Relaxed surfaces of O17Sr12Tl10 (P-3m1)

Miller indices refer to the conventional cell with roughly a = 3.6 Å, c = 68.5 Å. A slab's termination, or an adsorbate's site, needn't be the most stable one. Unless it was free, the lattice is the bulk crystal's, which may come from another functional.

A (0001) slab (O17Sr12Tl10), relaxed in r2SCAN:
39
Lattice="3.6318 0 0 -1.8159 3.1452 0 0 0 79.5584" pbc="T T F"
Tl 1.816 1.048 7.752
O 0 0 9.281
Sr 0 2.097 10.697
O 1.816 1.048 12.192
Sr 0 0 13.687
O 0 2.097 15.102
Tl 1.816 1.048 16.626
Tl 0 0 20.057
O 0 2.097 21.581
Sr 1.816 1.048 22.996
O 0 0 24.492
Sr 0 2.097 25.985
O 1.816 1.048 27.478
Sr 0 0 28.974
O 0 2.097 30.389
Tl 1.816 1.048 31.913
Tl 0 0 35.345
O 0 2.097 36.869
Sr 1.816 1.048 38.284
O 0 0 39.779
Sr 0 2.097 41.274
O 1.816 1.048 42.689
Tl 0 0 44.213
Tl 0 2.097 47.646
O 1.816 1.048 49.17
Sr 0 0 50.585
O 0 2.097 52.08
Sr 1.816 1.048 53.573
O 0 0 55.066
Sr 0 2.097 56.562
O 1.816 1.048 57.977
Tl 0 0 59.501
Tl 0 2.097 62.932
O 1.816 1.048 64.456
Sr 0 0 65.871
O 0 2.097 67.366
Sr 1.816 1.048 68.862
O 0 0 70.278
Tl 0 2.097 71.806
